Relaxed structures from a DFT study of W at the Σ19 (116)[1-10] symmetric tilt grain boundary in bcc Mo

They can include metastable forms and reference structures, such as a clean host or a free molecule. Learned potentials proposed many of the starting structures, and made any amorphous part.

A periodic cell (Mo107W), relaxed in r2SCAN with the first 14 atoms held:
108
Lattice="4.4559 6.867 0 -4.4559 6.867 0 0 0 28.1963" pbc="T T T"
Mo 1.114 2.808 0.49
Mo -1.114 4.983 0.503
Mo 1.114 9.675 0.49
Mo -1.114 11.85 0.503
Mo -3.342 7.111 1.03
Mo 1.114 7.111 1.03
Mo -1.114 2.448 1.872
Mo -1.114 9.315 1.872
Mo -1.114 6.894 26.593
Mo 3.342 6.894 26.593
Mo 1.114 4.845 27.133
Mo 1.114 11.712 27.133
Mo -1.114 2.544 27.307
Mo -1.114 9.411 27.307
Mo 1.114 4.7 2.201
Mo 1.114 11.567 2.201
Mo -1.115 6.805 2.64
Mo 3.341 6.805 2.64
Mo 1.113 2.078 3.318
Mo 1.113 8.945 3.318
Mo -1.115 4.293 3.737
Mo -1.115 11.16 3.737
Mo -3.343 6.446 4.227
Mo 1.113 6.446 4.227
Mo -1.114 1.734 4.805
Mo -1.114 8.602 4.805
Mo 1.114 3.919 5.279
Mo 1.114 10.786 5.279
Mo -1.114 6.09 5.764
Mo 3.342 6.09 5.764
Mo -3.342 8.243 6.312
Mo 1.113 8.243 6.312
Mo -1.115 3.549 6.814
Mo -1.115 10.415 6.815
Mo -3.343 5.722 7.307
Mo 1.113 5.722 7.308
Mo -1.114 7.873 7.857
Mo 3.341 7.873 7.858
Mo 1.113 3.181 8.346
Mo 1.113 10.048 8.347
Mo -1.114 5.355 8.837
Mo 3.341 5.356 8.838
Mo -3.343 7.519 9.374
Mo 1.115 7.519 9.374
Mo -1.114 2.814 9.893
Mo -1.114 9.68 9.897
Mo 1.113 5.019 10.326
Mo 1.114 11.886 10.326
Mo -1.114 7.155 10.946
Mo 3.342 7.158 10.949
Mo 1.114 2.423 11.422
Mo 1.114 9.29 11.422
Mo -1.115 4.663 11.824
Mo -1.115 11.53 11.823
Mo -3.339 6.827 12.5
Mo 1.11 6.827 12.5
Mo -1.115 2.014 13.041
W -1.115 8.874 13.039
Mo 1.118 4.303 13.202
Mo 1.108 11.171 13.203
Mo 1.113 1.895 14.603
Mo -1.114 4.077 14.581
Mo 1.115 8.762 14.603
Mo -1.114 10.953 14.589
Mo -1.115 6.641 15.136
Mo 3.341 6.645 15.14
Mo 1.111 4.437 15.965
Mo 1.116 11.304 15.965
Mo -1.114 2.184 16.301
Mo -1.114 9.05 16.297
Mo -3.342 6.942 16.742
Mo 1.112 6.942 16.742
Mo -1.115 4.798 17.416
Mo -1.115 11.667 17.42
Mo 1.113 2.585 17.834
Mo 1.113 9.451 17.834
Mo -1.115 7.297 18.327
Mo 3.341 7.297 18.328
Mo 1.114 5.138 18.904
Mo 1.114 12.005 18.903
Mo -1.114 2.953 19.379
Mo -1.114 9.82 19.378
Mo -3.342 7.649 19.864
Mo 1.114 7.649 19.864
Mo -1.114 5.493 20.411
Mo 3.342 5.493 20.412
Mo 1.114 3.319 20.913
Mo 1.113 10.186 20.913
Mo -1.114 8.012 21.407
Mo 3.342 8.012 21.407
Mo -3.342 5.858 21.957
Mo 1.114 5.858 21.957
Mo -1.114 3.682 22.446
Mo -1.114 10.549 22.446
Mo -3.342 8.375 22.939
Mo 1.114 8.375 22.939
Mo -1.113 6.208 23.474
Mo 3.343 6.207 23.474
Mo 1.115 4.045 23.994
Mo 1.115 10.912 23.994
Mo -1.114 1.841 24.427
Mo -1.114 8.707 24.427
Mo -3.341 6.565 25.045
Mo 1.115 6.565 25.046
Mo -1.113 4.43 25.523
Mo -1.113 11.297 25.523
Mo 1.114 2.187 25.928
Mo 1.114 9.054 25.928

A periodic cell (Mo107W), relaxed in r2SCAN with the first 14 atoms held:
108
Lattice="4.4559 6.867 0 -4.4559 6.867 0 0 0 28.1963" pbc="T T T"
Mo 1.114 2.808 0.49
Mo -1.114 4.983 0.503
Mo 1.114 9.675 0.49
Mo -1.114 11.85 0.503
Mo -3.342 7.111 1.03
Mo 1.114 7.111 1.03
Mo -1.114 2.448 1.872
Mo -1.114 9.315 1.872
Mo -1.114 6.894 26.593
Mo 3.342 6.894 26.593
Mo 1.114 4.845 27.133
Mo 1.114 11.712 27.133
Mo -1.114 2.544 27.307
Mo -1.114 9.411 27.307
Mo 1.114 4.701 2.201
Mo 1.114 11.568 2.201
Mo -1.114 6.806 2.64
Mo 3.341 6.806 2.64
Mo 1.114 2.081 3.318
Mo 1.114 8.948 3.318
Mo -1.114 4.296 3.737
Mo -1.115 11.163 3.737
Mo -3.343 6.45 4.227
Mo 1.113 6.449 4.227
Mo -1.114 1.739 4.806
Mo -1.114 8.606 4.806
Mo 1.114 3.924 5.28
Mo 1.114 10.791 5.28
Mo -1.114 6.095 5.765
Mo 3.342 6.095 5.765
Mo -3.342 8.249 6.312
Mo 1.114 8.249 6.312
Mo -1.114 3.556 6.815
Mo -1.114 10.423 6.815
Mo -3.342 5.729 7.308
Mo 1.113 5.729 7.308
Mo -1.114 7.881 7.858
Mo 3.342 7.881 7.858
Mo 1.113 3.19 8.347
Mo 1.113 10.057 8.347
Mo -1.114 5.364 8.84
Mo 3.342 5.364 8.84
Mo -3.342 7.529 9.375
Mo 1.114 7.53 9.375
Mo -1.114 2.823 9.895
Mo -1.114 9.69 9.895
Mo 1.114 5.029 10.327
Mo 1.114 11.895 10.327
Mo -1.114 7.169 10.947
Mo 3.342 7.169 10.947
Mo 1.114 2.436 11.423
Mo 1.114 9.303 11.423
Mo -1.115 4.679 11.826
Mo -1.114 11.546 11.826
Mo -3.342 6.838 12.496
Mo 1.114 6.836 12.495
Mo -1.115 2.019 13.037
Mo -1.115 8.886 13.037
Mo 1.113 4.318 13.204
Mo 1.113 11.185 13.205
Mo 1.114 1.886 14.602
Mo -1.116 4.064 14.583
Mo 1.114 8.749 14.598
Mo -1.113 10.931 14.584
Mo -1.116 6.626 15.131
Mo 3.342 6.627 15.131
Mo 1.113 4.426 15.962
Mo 1.113 11.286 15.967
Mo -1.113 2.172 16.298
Mo -1.115 9.039 16.298
Mo -3.343 6.928 16.74
Mo 1.113 6.931 16.74
Mo -1.113 4.786 17.416
Mo -1.116 11.653 17.415
W 1.113 2.571 17.837
Mo 1.113 9.44 17.834
Mo -1.115 7.286 18.326
Mo 3.342 7.286 18.326
Mo 1.114 5.129 18.904
Mo 1.114 11.994 18.904
Mo -1.115 2.943 19.38
Mo -1.112 9.81 19.38
Mo -3.342 7.638 19.865
Mo 1.114 7.64 19.864
Mo -1.115 5.485 20.412
Mo 3.343 5.485 20.412
Mo 1.114 3.311 20.912
Mo 1.114 10.178 20.915
Mo -1.113 8.003 21.408
Mo 3.341 8.003 21.408
Mo -3.342 5.85 21.958
Mo 1.114 5.851 21.957
Mo -1.113 3.676 22.446
Mo -1.114 10.542 22.446
Mo -3.342 8.368 22.939
Mo 1.114 8.369 22.94
Mo -1.113 6.202 23.474
Mo 3.343 6.202 23.474
Mo 1.115 4.04 23.994
Mo 1.115 10.908 23.995
Mo -1.114 1.836 24.428
Mo -1.114 8.703 24.428
Mo -3.341 6.562 25.046
Mo 1.115 6.562 25.046
Mo -1.113 4.428 25.523
Mo -1.113 11.295 25.523
Mo 1.114 2.185 25.928
Mo 1.114 9.052 25.928

A periodic cell (Mo107W), relaxed in r2SCAN with the first 14 atoms held:
108
Lattice="4.4559 6.867 0 -4.4559 6.867 0 0 0 28.1963" pbc="T T T"
Mo 1.114 2.808 0.49
Mo -1.114 4.983 0.503
Mo 1.114 9.675 0.49
Mo -1.114 11.85 0.503
Mo -3.342 7.111 1.03
Mo 1.114 7.111 1.03
Mo -1.114 2.448 1.872
Mo -1.114 9.315 1.872
Mo -1.114 6.894 26.593
Mo 3.342 6.894 26.593
Mo 1.114 4.845 27.133
Mo 1.114 11.712 27.133
Mo -1.114 2.544 27.307
Mo -1.114 9.411 27.307
Mo 1.115 4.701 2.2
Mo 1.115 11.568 2.201
Mo -1.113 6.805 2.64
Mo 3.343 6.805 2.64
Mo 1.115 2.08 3.318
Mo 1.115 8.947 3.318
Mo -1.113 4.294 3.737
Mo -1.113 11.161 3.737
Mo -3.34 6.447 4.227
Mo 1.115 6.447 4.227
Mo -1.112 1.736 4.805
Mo -1.111 8.603 4.805
Mo 1.117 3.921 5.279
Mo 1.117 10.788 5.279
Mo -1.111 6.092 5.764
Mo 3.345 6.092 5.764
Mo -3.339 8.246 6.312
Mo 1.117 8.246 6.312
Mo -1.111 3.552 6.814
Mo -1.111 10.419 6.814
Mo -3.339 5.725 7.307
Mo 1.117 5.725 7.307
Mo -1.11 7.877 7.858
Mo 3.345 7.877 7.858
Mo 1.118 3.185 8.346
Mo 1.117 10.052 8.346
Mo -1.11 5.359 8.838
Mo 3.346 5.359 8.838
Mo -3.337 7.524 9.374
Mo 1.118 7.524 9.374
Mo -1.109 2.817 9.895
Mo -1.11 9.684 9.896
Mo 1.118 5.023 10.325
Mo 1.118 11.89 10.325
Mo -1.109 7.163 10.948
Mo 3.346 7.163 10.947
Mo 1.118 2.427 11.423
Mo 1.119 9.294 11.423
Mo -1.11 4.671 11.823
Mo -1.11 11.539 11.819
Mo -3.337 6.831 12.496
Mo 1.118 6.831 12.496
Mo -1.111 2.013 13.04
Mo -1.11 8.884 13.046
Mo 1.113 4.311 13.2
Mo 1.123 11.178 13.2
Mo 1.122 1.896 14.608
Mo -1.11 4.064 14.584
Mo 1.114 8.763 14.608
Mo -1.11 10.954 14.571
Mo -1.111 6.626 15.136
Mo 3.344 6.639 15.14
Mo 1.121 4.425 15.964
Mo 1.113 11.292 15.964
Mo -1.111 2.176 16.302
W -1.111 9.041 16.298
Mo -3.338 6.936 16.74
Mo 1.115 6.936 16.74
Mo -1.112 4.79 17.416
Mo -1.112 11.656 17.415
Mo 1.116 2.577 17.837
Mo 1.117 9.444 17.836
Mo -1.112 7.288 18.329
Mo 3.344 7.29 18.329
Mo 1.116 5.132 18.904
Mo 1.118 11.999 18.904
Mo -1.111 2.947 19.38
Mo -1.111 9.813 19.377
Mo -3.34 7.641 19.865
Mo 1.117 7.641 19.865
Mo -1.112 5.486 20.413
Mo 3.344 5.487 20.412
Mo 1.116 3.313 20.914
Mo 1.116 10.18 20.914
Mo -1.112 8.006 21.408
Mo 3.344 8.007 21.408
Mo -3.34 5.853 21.957
Mo 1.116 5.853 21.957
Mo -1.112 3.678 22.447
Mo -1.112 10.544 22.446
Mo -3.34 8.37 22.94
Mo 1.115 8.37 22.94
Mo -1.112 6.204 23.474
Mo 3.344 6.204 23.474
Mo 1.116 4.042 23.995
Mo 1.116 10.909 23.995
Mo -1.113 1.837 24.428
Mo -1.113 8.705 24.428
Mo -3.34 6.563 25.046
Mo 1.115 6.563 25.046
Mo -1.112 4.428 25.523
Mo -1.112 11.295 25.523
Mo 1.115 2.185 25.928
Mo 1.114 9.052 25.928

A periodic cell (Mo107W), relaxed in r2SCAN with the first 14 atoms held:
108
Lattice="4.4559 6.867 0 -4.4559 6.867 0 0 0 28.1963" pbc="T T T"
Mo 1.114 2.808 0.49
Mo -1.114 4.983 0.503
Mo 1.114 9.675 0.49
Mo -1.114 11.85 0.503
Mo -3.342 7.111 1.03
Mo 1.114 7.111 1.03
Mo -1.114 2.448 1.872
Mo -1.114 9.315 1.872
Mo -1.114 6.894 26.593
Mo 3.342 6.894 26.593
Mo 1.114 4.845 27.133
Mo 1.114 11.712 27.133
Mo -1.114 2.544 27.307
Mo -1.114 9.411 27.307
Mo 1.114 4.701 2.2
Mo 1.114 11.568 2.2
Mo -1.115 6.806 2.64
Mo 3.341 6.806 2.639
Mo 1.113 2.08 3.318
Mo 1.114 8.947 3.318
Mo -1.115 4.295 3.736
Mo -1.115 11.162 3.736
Mo -3.343 6.448 4.227
Mo 1.113 6.448 4.227
Mo -1.114 1.737 4.805
Mo -1.114 8.604 4.805
Mo 1.114 3.922 5.279
Mo 1.114 10.789 5.279
Mo -1.114 6.093 5.763
Mo 3.342 6.093 5.763
Mo -3.342 8.246 6.311
Mo 1.113 8.247 6.311
Mo -1.114 3.553 6.814
Mo -1.115 10.42 6.814
Mo -3.342 5.726 7.306
Mo 1.113 5.726 7.306
Mo -1.115 7.878 7.857
Mo 3.342 7.878 7.857
Mo 1.113 3.186 8.346
Mo 1.113 10.053 8.345
Mo -1.114 5.36 8.837
Mo 3.342 5.36 8.837
Mo -3.342 7.525 9.374
Mo 1.114 7.526 9.372
Mo -1.113 2.819 9.894
Mo -1.114 9.686 9.894
Mo 1.114 5.024 10.324
Mo 1.114 11.891 10.324
Mo -1.115 7.164 10.945
Mo 3.343 7.164 10.946
Mo 1.114 2.429 11.424
Mo 1.114 9.296 11.419
Mo -1.114 4.673 11.821
Mo -1.115 11.54 11.821
Mo -3.342 6.831 12.497
Mo 1.114 6.835 12.49
Mo -1.114 2.014 13.039
Mo -1.115 8.881 13.039
Mo 1.113 4.317 13.204
Mo 1.114 11.175 13.198
Mo 1.114 1.895 14.611
Mo -1.121 4.07 14.58
Mo 1.114 8.754 14.597
Mo -1.107 10.937 14.579
Mo -1.104 6.627 15.136
Mo 3.329 6.627 15.136
W 1.114 4.424 15.966
Mo 1.113 11.297 15.964
Mo -1.113 2.177 16.299
Mo -1.116 9.044 16.299
Mo -3.343 6.933 16.739
Mo 1.113 6.944 16.75
Mo -1.116 4.792 17.418
Mo -1.113 11.659 17.418
Mo 1.113 2.573 17.842
Mo 1.113 9.448 17.836
Mo -1.116 7.292 18.329
Mo 3.341 7.292 18.329
Mo 1.114 5.132 18.903
Mo 1.114 11.999 18.905
Mo -1.115 2.947 19.381
Mo -1.113 9.814 19.381
Mo -3.342 7.642 19.865
Mo 1.114 7.644 19.866
Mo -1.114 5.488 20.413
Mo 3.341 5.488 20.413
Mo 1.114 3.315 20.916
Mo 1.114 10.181 20.915
Mo -1.114 8.007 21.408
Mo 3.342 8.007 21.408
Mo -3.342 5.854 21.958
Mo 1.114 5.854 21.957
Mo -1.114 3.678 22.447
Mo -1.114 10.545 22.447
Mo -3.342 8.371 22.94
Mo 1.114 8.371 22.941
Mo -1.113 6.205 23.475
Mo 3.342 6.204 23.475
Mo 1.115 4.043 23.995
Mo 1.115 10.91 23.995
Mo -1.114 1.838 24.428
Mo -1.114 8.705 24.428
Mo -3.341 6.563 25.046
Mo 1.115 6.563 25.046
Mo -1.113 4.428 25.523
Mo -1.113 11.295 25.523
Mo 1.114 2.186 25.928
Mo 1.114 9.053 25.928

A periodic cell (Mo107W), relaxed in r2SCAN with the first 14 atoms held:
108
Lattice="4.4559 6.867 0 -4.4559 6.867 0 0 0 28.1963" pbc="T T T"
Mo 1.114 2.808 0.49
Mo -1.114 4.983 0.503
Mo 1.114 9.675 0.49
Mo -1.114 11.85 0.503
Mo -3.342 7.111 1.03
Mo 1.114 7.111 1.03
Mo -1.114 2.448 1.872
Mo -1.114 9.315 1.872
Mo -1.114 6.894 26.593
Mo 3.342 6.894 26.593
Mo 1.114 4.845 27.133
Mo 1.114 11.712 27.133
Mo -1.114 2.544 27.307
Mo -1.114 9.411 27.307
Mo 1.114 4.701 2.2
Mo 1.114 11.568 2.2
Mo -1.115 6.806 2.639
Mo 3.341 6.806 2.639
Mo 1.113 2.081 3.318
Mo 1.113 8.948 3.318
Mo -1.115 4.296 3.736
Mo -1.115 11.162 3.736
Mo -3.343 6.449 4.226
Mo 1.113 6.449 4.227
Mo -1.114 1.738 4.805
Mo -1.114 8.605 4.805
Mo 1.114 3.924 5.279
Mo 1.114 10.791 5.279
Mo -1.114 6.094 5.764
Mo 3.341 6.094 5.764
Mo -3.343 8.248 6.312
Mo 1.113 8.248 6.312
Mo -1.115 3.555 6.814
Mo -1.115 10.422 6.814
Mo -3.343 5.728 7.307
Mo 1.113 5.728 7.308
Mo -1.115 7.88 7.857
Mo 3.341 7.88 7.857
Mo 1.113 3.189 8.345
Mo 1.113 10.056 8.345
Mo -1.114 5.363 8.838
Mo 3.341 5.363 8.838
Mo -3.342 7.526 9.373
Mo 1.113 7.528 9.374
Mo -1.116 2.821 9.892
Mo -1.113 9.688 9.892
Mo 1.113 5.026 10.329
Mo 1.113 11.894 10.326
Mo -1.114 7.168 10.946
Mo 3.341 7.168 10.946
Mo 1.113 2.428 11.416
Mo 1.114 9.303 11.422
Mo -1.116 4.675 11.824
Mo -1.114 11.542 11.825
Mo -3.343 6.833 12.496
Mo 1.113 6.839 12.495
Mo -1.116 2.023 13.036
Mo -1.115 8.889 13.036
W 1.113 4.308 13.209
Mo 1.113 11.185 13.207
Mo 1.113 1.887 14.597
Mo -1.121 4.068 14.591
Mo 1.113 8.751 14.6
Mo -1.109 10.934 14.591
Mo -1.116 6.631 15.137
Mo 3.34 6.631 15.137
Mo 1.113 4.426 15.969
Mo 1.113 11.289 15.972
Mo -1.115 2.169 16.301
Mo -1.114 9.036 16.301
Mo -3.343 6.93 16.741
Mo 1.113 6.932 16.745
Mo -1.115 4.789 17.42
Mo -1.115 11.656 17.42
Mo 1.113 2.574 17.836
Mo 1.113 9.441 17.837
Mo -1.116 7.287 18.329
Mo 3.341 7.287 18.329
Mo 1.113 5.13 18.906
Mo 1.113 11.996 18.906
Mo -1.114 2.944 19.38
Mo -1.114 9.811 19.38
Mo -3.342 7.64 19.865
Mo 1.114 7.64 19.866
Mo -1.114 5.485 20.413
Mo 3.341 5.485 20.413
Mo 1.113 3.312 20.915
Mo 1.113 10.178 20.915
Mo -1.115 8.005 21.408
Mo 3.341 8.005 21.408
Mo -3.342 5.852 21.958
Mo 1.114 5.852 21.958
Mo -1.114 3.676 22.447
Mo -1.114 10.543 22.447
Mo -3.342 8.369 22.94
Mo 1.114 8.37 22.94
Mo -1.113 6.203 23.475
Mo 3.342 6.203 23.475
Mo 1.114 4.042 23.995
Mo 1.114 10.909 23.995
Mo -1.114 1.837 24.428
Mo -1.114 8.704 24.428
Mo -3.341 6.562 25.046
Mo 1.115 6.562 25.046
Mo -1.113 4.428 25.523
Mo -1.113 11.295 25.523
Mo 1.114 2.185 25.928
Mo 1.114 9.052 25.928

A periodic cell (Mo107W), relaxed in r2SCAN with the first 14 atoms held:
108
Lattice="4.4559 6.867 0 -4.4559 6.867 0 0 0 28.1963" pbc="T T T"
Mo 1.114 2.808 0.49
Mo -1.114 4.983 0.503
Mo 1.114 9.675 0.49
Mo -1.114 11.85 0.503
Mo -3.342 7.111 1.03
Mo 1.114 7.111 1.03
Mo -1.114 2.448 1.872
Mo -1.114 9.315 1.872
Mo -1.114 6.894 26.593
Mo 3.342 6.894 26.593
Mo 1.114 4.845 27.133
Mo 1.114 11.712 27.133
Mo -1.114 2.544 27.307
Mo -1.114 9.411 27.307
Mo 1.114 4.701 2.201
Mo 1.114 11.568 2.201
Mo -1.115 6.806 2.639
Mo 3.341 6.807 2.64
Mo 1.113 2.082 3.318
Mo 1.113 8.949 3.318
Mo -1.115 4.296 3.736
Mo -1.115 11.163 3.736
Mo 1.113 6.45 4.227
Mo -3.343 6.45 4.227
Mo -1.114 1.74 4.805
Mo -1.114 8.607 4.806
Mo 1.114 3.925 5.279
Mo 1.113 10.792 5.28
Mo -1.115 6.095 5.764
Mo 3.341 6.096 5.765
Mo -3.343 8.25 6.312
Mo 1.113 8.25 6.312
Mo -1.115 3.557 6.814
Mo -1.115 10.424 6.813
Mo -3.343 5.73 7.307
Mo 1.113 5.73 7.307
Mo -1.115 7.882 7.858
Mo 3.341 7.883 7.856
Mo 1.112 3.191 8.346
Mo 1.114 10.058 8.346
Mo -1.115 5.366 8.839
Mo 3.341 5.365 8.843
Mo -3.342 7.533 9.373
Mo 1.113 7.533 9.373
Mo -1.115 2.828 9.895
Mo -1.115 9.689 9.89
Mo 1.112 5.03 10.328
Mo 1.113 11.897 10.328
Mo -1.115 7.17 10.948
Mo 3.341 7.18 10.941
Mo 1.115 2.441 11.424
Mo 1.112 9.308 11.424
Mo -1.116 4.683 11.83
W -1.116 11.547 11.83
Mo -3.349 6.836 12.496
Mo 1.119 6.836 12.496
Mo -1.116 2.022 13.039
Mo -1.116 8.897 13.029
Mo 1.105 4.322 13.214
Mo 1.12 11.189 13.214
Mo 1.113 1.882 14.6
Mo -1.115 4.058 14.593
Mo 1.113 8.749 14.6
Mo -1.115 10.932 14.587
Mo -1.116 6.626 15.128
Mo 3.34 6.626 15.135
Mo 1.113 4.422 15.973
Mo 1.112 11.289 15.973
Mo -1.115 2.167 16.303
Mo -1.115 9.036 16.3
Mo -3.343 6.929 16.741
Mo 1.111 6.929 16.741
Mo -1.116 4.787 17.419
Mo -1.116 11.654 17.419
Mo 1.112 2.572 17.837
Mo 1.112 9.439 17.837
Mo -1.116 7.286 18.327
Mo 3.34 7.286 18.328
Mo 1.113 5.129 18.906
Mo 1.113 11.996 18.906
Mo -1.115 2.943 19.38
Mo -1.115 9.811 19.38
Mo -3.343 7.64 19.865
Mo 1.113 7.64 19.865
Mo -1.115 5.485 20.412
Mo 3.341 5.485 20.413
Mo 1.113 3.312 20.915
Mo 1.113 10.178 20.915
Mo -1.115 8.005 21.408
Mo 3.341 8.005 21.408
Mo -3.343 5.852 21.958
Mo 1.113 5.852 21.958
Mo -1.115 3.676 22.447
Mo -1.115 10.543 22.447
Mo -3.342 8.369 22.94
Mo 1.114 8.369 22.94
Mo -1.114 6.203 23.474
Mo 3.342 6.203 23.474
Mo 1.114 4.042 23.995
Mo 1.114 10.909 23.995
Mo -1.114 1.837 24.428
Mo -1.114 8.704 24.428
Mo -3.342 6.563 25.046
Mo 1.114 6.562 25.046
Mo -1.113 4.428 25.523
Mo -1.113 11.295 25.523
Mo 1.114 2.185 25.928
Mo 1.114 9.052 25.928

A slab (Mo107W), relaxed in r2SCAN with the first 14 atoms held:
108
Lattice="4.4559 6.867 0 -4.4559 6.867 0 0 0 39.98" pbc="T T F"
Mo -1.113 6.954 18.646
Mo 3.343 6.954 18.646
Mo 1.115 4.88 19.193
Mo 1.115 11.747 19.193
Mo -1.113 2.616 19.312
Mo -1.113 9.483 19.312
Mo 1.115 2.745 20.704
Mo -1.113 4.949 20.741
Mo 1.115 9.612 20.704
Mo -1.113 11.816 20.741
Mo -3.341 7.062 21.288
Mo 1.115 7.062 21.288
Mo -1.113 2.389 22.086
Mo -1.113 9.256 22.086
Mo -1.113 4.181 6.5
Mo -1.113 11.048 6.501
Mo 1.115 1.937 6.999
Mo 1.115 8.804 6.999
Mo -1.113 6.526 7.424
Mo 3.343 6.526 7.424
Mo 1.115 4.437 7.796
Mo 1.115 11.303 7.796
Mo -1.113 2.318 8.276
Mo -1.113 9.185 8.276
Mo -3.341 7.005 8.816
Mo 1.115 7.005 8.816
Mo -1.113 4.846 9.397
Mo -1.113 11.713 9.397
Mo 1.115 2.678 9.897
Mo 1.115 9.545 9.897
Mo -1.113 7.366 10.406
Mo 3.343 7.365 10.406
Mo -3.341 5.194 10.884
Mo 1.115 5.194 10.884
Mo -1.113 3.015 11.396
Mo -1.113 9.882 11.396
Mo -3.341 7.714 11.907
Mo 1.115 7.714 11.907
Mo -1.113 5.552 12.44
Mo 3.343 5.552 12.44
Mo 1.115 3.391 12.954
Mo 1.115 10.258 12.954
Mo -1.113 8.079 13.436
Mo 3.343 8.079 13.436
Mo -3.341 5.921 13.975
Mo 1.115 5.921 13.975
Mo -1.113 3.747 14.47
Mo -1.113 10.614 14.47
Mo -3.341 8.434 14.959
Mo 1.115 8.434 14.959
Mo -1.113 6.268 15.511
Mo 3.343 6.268 15.511
Mo 1.115 4.114 16.023
Mo 1.115 10.981 16.023
Mo -1.113 1.903 16.448
Mo -1.113 8.77 16.448
Mo -3.341 6.629 17.088
Mo 1.115 6.629 17.088
Mo -1.113 4.503 17.548
Mo -1.113 11.369 17.548
Mo 1.115 2.261 17.933
Mo 1.115 9.127 17.933
Mo 1.115 4.636 22.433
Mo 1.115 11.503 22.433
Mo -1.113 6.747 22.876
Mo 3.342 6.747 22.876
Mo 1.114 2.02 23.544
Mo 1.114 8.887 23.544
Mo -1.113 4.236 23.961
Mo -1.114 11.103 23.961
Mo -3.342 6.385 24.46
Mo 1.114 6.384 24.46
Mo -1.114 8.543 25.034
Mo 3.342 8.543 25.034
Mo 1.114 3.862 25.513
Mo 1.114 10.729 25.513
Mo -1.114 6.033 26.005
Mo 3.342 6.033 26.005
Mo -3.342 8.191 26.546
Mo 1.114 8.191 26.546
Mo -1.114 3.503 27.029
Mo -1.114 10.37 27.029
Mo -3.342 5.663 27.538
Mo 1.113 5.664 27.54
Mo -1.114 7.823 28.076
Mo 3.341 7.823 28.076
Mo 1.113 3.125 28.585
Mo 1.113 9.992 28.586
Mo -1.115 5.304 29.097
Mo 3.342 5.304 29.097
Mo -3.343 7.473 29.574
Mo 1.113 7.476 29.575
Mo -1.115 2.786 30.085
Mo -1.114 9.653 30.085
Mo 1.113 4.957 30.587
Mo 1.113 11.82 30.585
Mo -1.115 7.114 31.169
Mo 3.341 7.114 31.169
W 1.113 2.425 31.693
Mo 1.113 9.292 31.708
Mo -1.116 4.544 32.19
Mo -1.114 11.411 32.19
Mo -3.343 6.636 32.558
Mo 1.113 6.629 32.558
Mo -1.117 2.043 32.991
Mo -1.112 8.909 32.991
Mo 1.113 4.29 33.488
Mo 1.113 11.157 33.483

A slab (Mo107W), relaxed in r2SCAN with the first 14 atoms held:
108
Lattice="4.4559 6.867 0 -4.4559 6.867 0 0 0 39.98" pbc="T T F"
Mo -1.113 6.954 18.646
Mo 3.343 6.954 18.646
Mo 1.115 4.88 19.193
Mo 1.115 11.747 19.193
Mo -1.113 2.616 19.312
Mo -1.113 9.483 19.312
Mo 1.115 2.745 20.704
Mo -1.113 4.949 20.741
Mo 1.115 9.612 20.704
Mo -1.113 11.816 20.741
Mo -3.341 7.062 21.288
Mo 1.115 7.062 21.288
Mo -1.113 2.389 22.086
Mo -1.113 9.256 22.086
Mo -1.113 4.192 6.5
Mo -1.113 11.059 6.5
Mo 1.115 1.947 6.999
Mo 1.115 8.814 6.999
Mo -1.113 6.536 7.423
Mo 3.343 6.536 7.423
Mo 1.115 4.447 7.795
Mo 1.115 11.313 7.795
Mo -1.113 2.328 8.275
Mo -1.113 9.195 8.275
Mo -3.341 7.015 8.815
Mo 1.115 7.015 8.815
Mo -1.113 4.855 9.396
Mo -1.113 11.722 9.396
Mo 1.115 2.687 9.897
Mo 1.115 9.554 9.897
Mo -1.113 7.374 10.405
Mo 3.343 7.374 10.405
Mo -3.341 5.201 10.884
Mo 1.115 5.201 10.884
Mo -1.113 3.022 11.395
Mo -1.113 9.889 11.395
Mo -3.341 7.72 11.907
Mo 1.115 7.72 11.907
Mo -1.113 5.559 12.44
Mo 3.343 5.559 12.44
Mo 1.115 3.397 12.953
Mo 1.115 10.264 12.953
Mo -1.113 8.084 13.436
Mo 3.343 8.085 13.436
Mo -3.341 5.926 13.974
Mo 1.115 5.926 13.974
Mo -1.113 3.752 14.469
Mo -1.113 10.619 14.469
Mo -3.341 8.438 14.959
Mo 1.115 8.438 14.959
Mo -1.113 6.272 15.511
Mo 3.343 6.272 15.511
Mo 1.115 4.117 16.023
Mo 1.115 10.984 16.023
Mo -1.113 1.905 16.448
Mo -1.113 8.772 16.448
Mo -3.341 6.631 17.087
Mo 1.115 6.631 17.087
Mo -1.113 4.504 17.548
Mo -1.113 11.371 17.548
Mo 1.115 2.263 17.933
Mo 1.115 9.13 17.933
Mo 1.115 4.635 22.433
Mo 1.115 11.501 22.433
Mo -1.113 6.746 22.876
Mo 3.342 6.746 22.876
Mo 1.115 2.018 23.544
Mo 1.115 8.884 23.544
Mo -1.114 4.233 23.962
Mo -1.114 11.1 23.962
Mo -3.342 6.382 24.462
Mo 1.114 6.381 24.462
Mo -1.114 8.54 25.034
Mo 3.342 8.54 25.034
Mo 1.114 3.858 25.515
Mo 1.114 10.726 25.514
Mo -1.114 6.029 26.006
Mo 3.341 6.029 26.006
Mo -3.342 8.185 26.545
Mo 1.114 8.187 26.547
Mo -1.115 3.498 27.03
Mo -1.114 10.365 27.03
Mo -3.342 5.659 27.541
Mo 1.113 5.66 27.543
Mo -1.116 7.82 28.078
Mo 3.342 7.82 28.078
Mo 1.113 3.12 28.588
Mo 1.113 9.988 28.587
Mo -1.117 5.298 29.098
Mo 3.343 5.298 29.098
Mo -3.343 7.467 29.578
Mo 1.113 7.47 29.577
Mo -1.114 2.782 30.088
Mo -1.116 9.649 30.089
W 1.113 4.947 30.587
Mo 1.113 11.813 30.589
Mo -1.112 7.104 31.171
Mo 3.337 7.104 31.171
Mo 1.112 2.412 31.708
Mo 1.112 9.285 31.708
Mo -1.115 4.537 32.188
Mo -1.116 11.404 32.189
Mo -3.344 6.621 32.563
Mo 1.112 6.638 32.569
Mo -1.117 2.035 32.987
Mo -1.114 8.902 32.988
Mo 1.111 4.279 33.479
Mo 1.112 11.144 33.486
